Relaxed surfaces of RuLiSc6I12 (R-3)

Miller indices refer to the conventional cell with roughly a = 14.8 Å, c = 10.1 Å. A slab's termination, or an adsorbate's site, needn't be the most stable one. Unless it was free, the lattice is the bulk crystal's, which may come from another functional.

A (11-20) slab (24 I, 2 Li, 2 Ru and 12 Sc atoms), relaxed in r2SCAN+rVV10:
40
Lattice="10.9284 0 0 1.6619 15.9456 0 0 0 22.9241" pbc="T T F"
I 4.608 0.661 7.477
I 10.904 8.634 7.477
I 3.122 6.195 8.566
I 9.418 14.168 8.566
I 10.138 4.933 9.124
I 5.504 12.906 9.124
Sc 6.674 0.728 9.527
Sc 2.04 8.701 9.527
I 6.258 3.625 9.753
I 1.625 11.598 9.753
Sc 9.809 7.719 9.952
Sc 5.176 15.692 9.952
I 2.321 2.485 10.328
I 8.616 10.458 10.328
I 9.273 1.162 10.909
Sc 1.547 5.42 10.863
I 4.64 9.135 10.909
Sc 7.842 13.392 10.863
Ru 5.464 0 11.462
Li 8.612 3.986 11.462
Ru 0.831 7.973 11.462
Li 3.979 11.959 11.462
I 7.95 6.81 12.015
I 3.317 14.783 12.015
Sc 4.749 2.553 12.061
Sc 11.044 10.526 12.061
I 3.974 5.487 12.596
I 10.269 13.46 12.596
Sc 7.415 0.254 12.972
Sc 2.781 8.227 12.972
I 10.965 4.348 13.171
I 6.332 12.32 13.171
Sc 10.55 7.245 13.397
Sc 5.917 15.218 13.397
I 7.086 3.039 13.8
I 2.453 11.012 13.8
I 3.173 1.777 14.358
I 9.468 9.75 14.358
I 1.687 7.312 15.447
I 7.982 15.285 15.447

A (11-20) slab (24 I, 2 Li, 2 Ru and 12 Sc atoms), relaxed in r2SCAN+rVV10:
40
Lattice="10.9284 0 0 1.6619 15.9456 0 0 0 22.9241" pbc="T T F"
I 4.616 0.662 7.501
I 10.911 8.635 7.501
I 3.125 6.199 8.567
I 9.421 14.171 8.567
I 10.136 4.974 9.152
I 5.503 12.947 9.152
Sc 6.761 0.763 9.468
Sc 2.128 8.736 9.468
I 6.273 3.627 9.736
I 1.64 11.6 9.736
Sc 9.763 7.742 9.996
Sc 5.13 15.714 9.996
I 2.327 2.493 10.34
I 8.622 10.466 10.34
I 9.335 1.186 10.874
Sc 1.516 5.547 10.909
I 4.702 9.159 10.874
Sc 7.811 13.52 10.909
Ru 5.464 0 11.462
Li 8.612 3.986 11.462
Ru 0.831 7.973 11.462
Li 3.979 11.959 11.462
Sc 4.779 2.426 12.015
Sc 11.075 10.399 12.015
I 7.888 6.786 12.05
I 3.255 14.759 12.05
I 3.968 5.479 12.584
I 10.263 13.452 12.584
Sc 7.461 0.231 12.928
Sc 2.827 8.204 12.928
I 10.95 4.346 13.189
I 6.317 12.319 13.189
Sc 10.463 7.21 13.456
Sc 5.83 15.182 13.456
I 7.087 2.999 13.772
I 2.454 10.972 13.772
I 3.17 1.774 14.357
I 9.465 9.747 14.357
I 1.679 7.311 15.423
I 7.975 15.284 15.423

A (11-20) slab with CO added as an adsorbate (1 C, 24 I, 2 Li, 1 O, 2 Ru and 12 Sc atoms), relaxed in r2SCAN+rVV10 with the first 26 atoms held:
42
Lattice="10.9284 0 0 1.6619 15.9456 0 0 0 22.9241" pbc="T T F"
I 4.616 0.662 6.251
I 10.911 8.635 6.251
I 3.125 6.199 7.317
I 9.421 14.171 7.317
I 10.136 4.974 7.902
I 5.503 12.947 7.902
Sc 6.761 0.763 8.218
Sc 2.128 8.736 8.218
I 6.273 3.627 8.486
I 1.64 11.6 8.486
Sc 9.763 7.742 8.746
Sc 5.13 15.714 8.746
I 2.327 2.493 9.09
I 8.622 10.466 9.09
I 9.335 1.186 9.624
I 4.702 9.159 9.624
Sc 1.516 5.547 9.659
Sc 7.811 13.52 9.659
Ru 5.464 0 10.212
Li 8.612 3.986 10.212
Ru 0.831 7.973 10.212
Li 3.979 11.959 10.212
Sc 4.779 2.426 10.765
I 7.888 6.786 10.8
Sc 11.075 10.399 10.765
I 3.255 14.759 10.8
I 3.963 5.474 11.336
I 10.255 13.423 11.334
Sc 7.502 0.233 11.723
Sc 2.829 8.2 11.678
I 10.947 4.339 11.941
I 6.318 12.319 11.936
Sc 10.462 7.209 12.206
Sc 5.832 15.186 12.198
I 7.064 3.028 12.527
I 2.455 10.969 12.524
C 9.469 0.475 13.09
I 3.164 1.774 13.105
I 9.465 9.744 13.11
O 10.372 0.591 13.752
I 1.68 7.309 14.173
I 7.94 15.274 14.199

A (11-20) slab with CO added as an adsorbate (1 C, 24 I, 2 Li, 1 O, 2 Ru and 12 Sc atoms), relaxed in r2SCAN+rVV10 with the first 26 atoms held:
42
Lattice="10.9284 0 0 1.6619 15.9456 0 0 0 22.9241" pbc="T T F"
I 4.616 0.662 6.251
I 10.911 8.635 6.251
I 3.125 6.199 7.317
I 9.421 14.171 7.317
I 10.136 4.974 7.902
I 5.503 12.947 7.902
Sc 6.761 0.763 8.218
Sc 2.128 8.736 8.218
I 6.273 3.627 8.486
I 1.64 11.6 8.486
Sc 9.763 7.742 8.746
Sc 5.13 15.714 8.746
I 2.327 2.493 9.09
I 8.622 10.466 9.09
I 9.335 1.186 9.624
I 4.702 9.159 9.624
Sc 1.516 5.547 9.659
Sc 7.811 13.52 9.659
Ru 5.464 0 10.212
Li 8.612 3.986 10.212
Ru 0.831 7.973 10.212
Li 3.979 11.959 10.212
Sc 4.779 2.426 10.765
I 7.888 6.786 10.8
Sc 11.075 10.399 10.765
I 3.255 14.759 10.8
I 3.963 5.475 11.335
I 10.248 13.422 11.33
Sc 7.492 0.236 11.713
Sc 2.829 8.201 11.677
I 10.946 4.339 11.943
I 6.311 12.316 11.935
Sc 10.461 7.209 12.206
Sc 5.831 15.184 12.2
I 7.061 3.019 12.524
I 2.454 10.971 12.525
O 9.573 0.442 13.108
I 3.161 1.776 13.103
I 9.464 9.742 13.111
C 10.521 0.369 13.725
I 1.68 7.31 14.174
I 7.939 15.276 14.189

A (11-20) slab with CO added as an adsorbate (1 C, 24 I, 2 Li, 1 O, 2 Ru and 12 Sc atoms), relaxed in r2SCAN+rVV10 with the first 26 atoms held:
42
Lattice="10.9284 0 0 1.6619 15.9456 0 0 0 22.9241" pbc="T T F"
I 4.616 0.662 6.251
I 10.911 8.635 6.251
I 3.125 6.199 7.317
I 9.421 14.171 7.317
I 10.136 4.974 7.902
I 5.503 12.947 7.902
Sc 6.761 0.763 8.218
Sc 2.128 8.736 8.218
I 6.273 3.627 8.486
I 1.64 11.6 8.486
Sc 9.763 7.742 8.746
Sc 5.13 15.714 8.746
I 2.327 2.493 9.09
I 8.622 10.466 9.09
I 9.335 1.186 9.624
I 4.702 9.159 9.624
Sc 1.516 5.547 9.659
Sc 7.811 13.52 9.659
Ru 5.464 0 10.212
Li 8.612 3.986 10.212
Ru 0.831 7.973 10.212
Li 3.979 11.959 10.212
Sc 4.779 2.426 10.765
I 7.888 6.786 10.8
Sc 11.075 10.399 10.765
I 3.255 14.759 10.8
I 3.97 5.479 11.33
I 10.262 13.453 11.334
Sc 7.459 0.232 11.681
Sc 2.828 8.202 11.677
I 10.951 4.342 11.933
I 6.319 12.319 11.937
Sc 10.464 7.205 12.205
Sc 5.831 15.182 12.206
I 7.087 2.999 12.527
I 2.456 10.97 12.525
I 3.171 1.773 13.105
I 9.469 9.74 13.108
I 1.683 7.303 14.172
I 7.973 15.284 14.182
O 9.084 2.616 18.472
C 9.751 2.229 19.294
